Relaxed surfaces of ZnGeAs2 (I-42d)

Miller indices refer to the conventional cell with roughly a = 5.7 Å, c = 11.2 Å. A slab's termination, or an adsorbate's site, needn't be the most stable one. Unless it was free, the lattice is the bulk crystal's, which may come from another functional.

A (110) slab with O added as an adsorbate (8 As, 4 Ge, 1 O and 4 Zn atoms), relaxed in r2SCAN+rVV10 with the first 8 atoms held:
17
Lattice="6.8617 0 0 -2.2085 6.4965 0 0 0 19.9386" pbc="T T F"
As -1.109 5.653 5.348
As 3.466 2.517 5.583
Zn 3.152 0.132 6.152
Ge 5.61 3.484 6.184
Zn -2.059 6.316 7.558
As 0.144 2.302 7.747
Ge 2.425 3.196 7.675
As 2.455 5.639 7.741
As -0.862 5.52 9.593
As 3.458 2.398 9.75
Ge 1.374 6.427 9.782
Zn -1.035 3.053 9.857
Zn 1.69 3.217 11.219
Ge 0.159 0.145 11.296
O 3.804 5.311 11.872
As 1.975 5.521 11.973
As -0.317 2.233 12.103

A (110) slab with O added as an adsorbate (8 As, 4 Ge, 1 O and 4 Zn atoms), relaxed in r2SCAN+rVV10 with the first 8 atoms held:
17
Lattice="6.8617 0 0 -2.2085 6.4965 0 0 0 19.9386" pbc="T T F"
As -1.109 5.653 5.348
As 3.466 2.517 5.583
Zn 3.152 0.132 6.152
Ge 5.61 3.484 6.184
Zn -2.059 6.316 7.558
As 0.144 2.302 7.747
Ge 2.425 3.196 7.675
As 2.455 5.639 7.741
As 3.607 2.363 9.646
As -0.954 5.654 9.705
Ge 1.38 6.425 9.795
Zn -0.95 3.171 9.859
Ge -0.104 0.51 11.181
Zn 2.168 3.065 11.399
As -0.018 2.618 12.108
As 2.475 6.106 12.081
O 2.991 4.483 12.32

A (110) slab with O added as an adsorbate (8 As, 4 Ge, 1 O and 4 Zn atoms), relaxed in r2SCAN+rVV10 with the first 8 atoms held:
17
Lattice="6.8617 0 0 -2.2085 6.4965 0 0 0 19.9386" pbc="T T F"
As -1.109 5.653 5.348
As 3.466 2.517 5.583
Zn 3.152 0.132 6.152
Ge 5.61 3.484 6.184
Zn -2.059 6.316 7.558
As 0.144 2.302 7.747
Ge 2.425 3.196 7.675
As 2.455 5.639 7.741
As 3.576 2.404 9.707
As -0.95 5.595 9.694
Ge 1.352 6.443 9.743
Zn -0.923 3.107 9.911
Ge 6.727 0.233 11.299
Zn 1.997 3.043 11.392
As 2.368 5.559 11.861
As -0.13 2.394 12.185
O 1.588 6.487 12.984

A (110) slab with S added as an adsorbate (8 As, 4 Ge, 1 S and 4 Zn atoms), relaxed in r2SCAN+rVV10 with the first 8 atoms held:
17
Lattice="6.8617 0 0 -2.2085 6.4965 0 0 0 19.9386" pbc="T T F"
As -1.109 5.653 5.348
As 3.466 2.517 5.583
Zn 3.152 0.132 6.152
Ge 5.61 3.484 6.184
Zn -2.059 6.316 7.558
As 0.144 2.302 7.747
Ge 2.425 3.196 7.675
As 2.455 5.639 7.741
As -0.971 5.554 9.646
As 3.498 2.398 9.74
Zn -0.993 3.05 9.801
Ge 1.301 6.443 9.792
Ge 6.739 0.133 11.349
Zn 1.991 3.518 11.284
As 2.314 5.861 11.925
As -0.09 2.629 12.179
S 1.062 0.806 13.063

A (110) slab (8 As, 4 Ge and 4 Zn atoms), relaxed in r2SCAN+rVV10 with the first 8 atoms held:
16
Lattice="6.8617 0 0 -2.2085 6.4965 0 0 0 19.9386" pbc="T T F"
As -1.109 5.653 5.348
As 3.466 2.517 5.583
Zn 3.152 0.132 6.152
Ge 5.61 3.484 6.184
Zn -2.059 6.316 7.558
As 0.144 2.302 7.747
Ge 2.425 3.196 7.675
As 2.455 5.639 7.741
As 3.556 2.387 9.697
As -0.96 5.544 9.692
Ge 1.32 6.441 9.762
Zn -0.956 3.059 9.887
Ge 6.711 0.229 11.251
Zn 2.043 3.373 11.288
As 2.36 5.758 11.854
As -0.006 2.394 12.096
